Relaxed structures: P-3m1 NiTe2(0001) on P63/m AcCl3(10-10)

8 cells of NiTe2(0001) on 3 of AcCl3(10-10), with [11-20] along [1-210]; the film is strained by +2.4% and −1.1% in the plane and −0.7% along its normal. The learned potential PET-MAD placed the film on the substrate, for up to three pairs of terminations. DFT then relaxed up to 6 Å on each side of the interface, with the rest of the substrate held and the rest of the film rigid, and the same atoms of each slab alone.

The interface (18 Ac, 54 Cl, 24 Ni and 48 Te atoms), relaxed in r2SCAN+rVV10:
144
Lattice="0 7.6097 0 -13.6568 0 0 0 0 48" pbc="T T F"
Cl -12.521 4.814 7.039
Cl -7.969 4.814 7.039
Cl -3.416 4.814 7.039
Cl -12.52 1.808 8.367
Cl -7.968 1.808 8.367
Cl -3.415 1.808 8.367
Ac -10.242 3.862 8.725
Ac -5.689 3.862 8.725
Ac -1.137 3.862 8.725
Cl -10.242 6.852 8.939
Cl -5.689 6.852 8.939
Cl -1.137 6.852 8.939
Cl -12.515 4.593 10.58
Cl -7.962 4.593 10.58
Cl -3.41 4.593 10.58
Ac -12.523 0.012 10.775
Ac -7.971 0.012 10.775
Ac -3.418 0.012 10.775
Cl -10.239 2.013 11.087
Cl -5.687 2.013 11.087
Cl -1.135 2.013 11.087
Cl -10.243 6.41 12.368
Cl -5.69 6.41 12.368
Cl -1.138 6.41 12.368
Cl -12.519 1.2 13.512
Cl -7.967 1.2 13.512
Cl -3.414 1.2 13.512
Cl -12.519 5.603 14.91
Cl -7.967 5.603 14.91
Cl -3.414 5.603 14.91
Ac -10.243 0 15.137
Ac -5.69 0 15.137
Ac -1.138 0 15.137
Cl -10.243 2.998 15.482
Cl -5.69 2.998 15.482
Cl -1.138 2.998 15.482
Cl -12.519 0.807 16.988
Cl -7.967 0.807 16.988
Cl -3.414 0.807 16.988
Ac -12.519 3.805 17.334
Ac -7.967 3.805 17.334
Ac -3.414 3.805 17.334
Cl -10.243 5.812 17.56
Cl -5.69 5.812 17.56
Cl -1.138 5.812 17.56
Cl -10.243 2.605 18.958
Cl -5.69 2.605 18.958
Cl -1.138 2.605 18.958
Cl -12.519 5.005 20.102
Cl -7.967 5.005 20.102
Cl -3.414 5.005 20.102
Cl -12.528 1.813 21.46
Cl -7.958 1.815 21.463
Cl -3.414 1.812 21.472
Ac -10.243 3.823 21.705
Ac -5.691 3.821 21.723
Ac -1.138 3.819 21.722
Cl -10.243 6.836 21.928
Cl -5.688 6.836 21.9
Cl -1.143 6.834 21.901
Cl -12.501 4.615 23.537
Cl -7.986 4.617 23.54
Cl -3.413 4.585 23.511
Ac -12.543 7.586 23.804
Ac -7.947 7.589 23.805
Ac -3.412 7.582 23.824
Cl -10.247 2.049 24.123
Cl -5.702 2.014 24.188
Cl -1.124 2.013 24.187
Cl -5.641 6.393 25.248
Cl -1.184 6.385 25.26
Cl -10.248 6.619 25.327
Te -3.355 1.569 27.935
Te -6.787 3.526 28.05
Te -3.374 5.412 28.032
Te -13.57 3.528 28.063
Te -13.489 7.385 28.115
Te -6.895 7.356 28.126
Te -10.165 1.61 28.153
Te -10.163 5.338 28.258
Ni -5.606 1.616 29.321
Ni -2.211 3.497 29.293
Ni -5.619 5.438 29.338
Ni -2.171 7.316 29.299
Ni -12.423 1.66 29.443
Ni -12.437 5.422 29.431
Ni -8.979 3.472 29.481
Ni -9.053 7.304 29.493
Te -1.058 1.624 30.63
Te -4.444 3.517 30.584
Te -1.067 5.4 30.61
Te -4.418 7.331 30.585
Te -7.808 1.582 30.714
Te -11.258 3.532 30.727
Te -7.827 5.397 30.711
Te -11.311 7.342 30.734
Te -10.069 1.611 33.349
Te -3.24 1.611 33.349
Te -13.483 3.514 33.349
Te -6.654 3.514 33.349
Te -10.069 5.416 33.349
Te -3.24 5.416 33.349
Te -13.483 7.319 33.349
Te -6.654 7.319 33.349
Ni -12.334 1.613 34.643
Ni -5.505 1.613 34.643
Ni -8.919 3.515 34.643
Ni -2.091 3.515 34.643
Ni -12.334 5.417 34.643
Ni -5.505 5.417 34.643
Ni -8.919 7.32 34.643
Ni -2.091 7.32 34.643
Te -7.767 1.612 35.934
Te -0.939 1.612 35.934
Te -11.181 3.514 35.934
Te -4.353 3.514 35.934
Te -7.767 5.417 35.934
Te -0.939 5.417 35.934
Te -11.181 7.319 35.934
Te -4.353 7.319 35.934
Te -9.984 1.607 38.648
Te -3.156 1.607 38.648
Te -13.398 3.51 38.648
Te -6.57 3.51 38.648
Te -9.984 5.412 38.648
Te -3.156 5.412 38.648
Te -13.398 7.315 38.648
Te -6.57 7.315 38.648
Ni -12.235 1.607 39.916
Ni -5.406 1.607 39.916
Ni -8.82 3.509 39.916
Ni -1.992 3.509 39.916
Ni -12.235 5.412 39.916
Ni -5.406 5.412 39.916
Ni -8.82 7.314 39.916
Ni -1.992 7.314 39.916
Te -7.656 1.608 41.229
Te -0.827 1.608 41.229
Te -11.07 3.511 41.229
Te -4.242 3.511 41.229
Te -7.656 5.413 41.229
Te -0.827 5.413 41.229
Te -11.07 7.316 41.229
Te -4.242 7.316 41.229

The strained slab of P-3m1 NiTe2(0001) alone (24 Ni and 48 Te atoms), relaxed in r2SCAN+rVV10:
72
Lattice="0 7.6097 0 -13.6568 0 0 0 0 26.88" pbc="T T F"
Te -13.6 3.514 6.85
Te -3.358 5.414 6.85
Te -13.601 7.318 6.85
Te -10.187 1.612 6.852
Te -3.359 1.611 6.85
Te -6.772 3.513 6.85
Te -10.186 5.416 6.851
Te -6.773 7.318 6.851
Ni -12.437 1.609 8.164
Ni -5.609 1.608 8.165
Ni -9.023 3.513 8.164
Ni -2.194 3.511 8.164
Ni -12.437 5.414 8.164
Ni -5.608 5.413 8.164
Ni -9.024 7.317 8.165
Ni -2.195 7.316 8.164
Te -7.862 1.609 9.435
Te -1.034 1.609 9.434
Te -11.276 3.513 9.435
Te -4.447 3.511 9.434
Te -7.861 5.414 9.435
Te -1.033 5.414 9.434
Te -11.277 7.317 9.435
Te -4.448 7.316 9.435
Te -10.066 1.615 12.15
Te -3.238 1.615 12.15
Te -13.481 3.518 12.15
Te -6.652 3.518 12.15
Te -10.066 5.42 12.15
Te -3.238 5.42 12.15
Te -13.481 7.323 12.15
Te -6.652 7.323 12.15
Ni -12.331 1.617 13.444
Ni -5.503 1.617 13.444
Ni -8.917 3.519 13.444
Ni -2.089 3.519 13.444
Ni -12.331 5.422 13.444
Ni -5.503 5.422 13.444
Ni -8.917 7.324 13.444
Ni -2.089 7.324 13.444
Te -7.765 1.616 14.735
Te -0.937 1.616 14.735
Te -11.179 3.518 14.735
Te -4.351 3.518 14.735
Te -7.765 5.421 14.735
Te -0.937 5.421 14.735
Te -11.179 7.323 14.735
Te -4.351 7.323 14.735
Te -9.982 1.612 17.448
Te -3.153 1.612 17.448
Te -13.396 3.514 17.448
Te -6.568 3.514 17.448
Te -9.982 5.416 17.448
Te -3.153 5.416 17.448
Te -13.396 7.319 17.448
Te -6.568 7.319 17.448
Ni -12.232 1.611 18.717
Ni -5.404 1.611 18.717
Ni -8.818 3.514 18.717
Ni -1.99 3.514 18.717
Ni -12.232 5.416 18.717
Ni -5.404 5.416 18.717
Ni -8.818 7.318 18.717
Ni -1.99 7.318 18.717
Te -7.654 1.613 20.03
Te -0.825 1.613 20.03
Te -11.068 3.515 20.03
Te -4.239 3.515 20.03
Te -7.654 5.417 20.03
Te -0.825 5.417 20.03
Te -11.068 7.32 20.03
Te -4.239 7.32 20.03
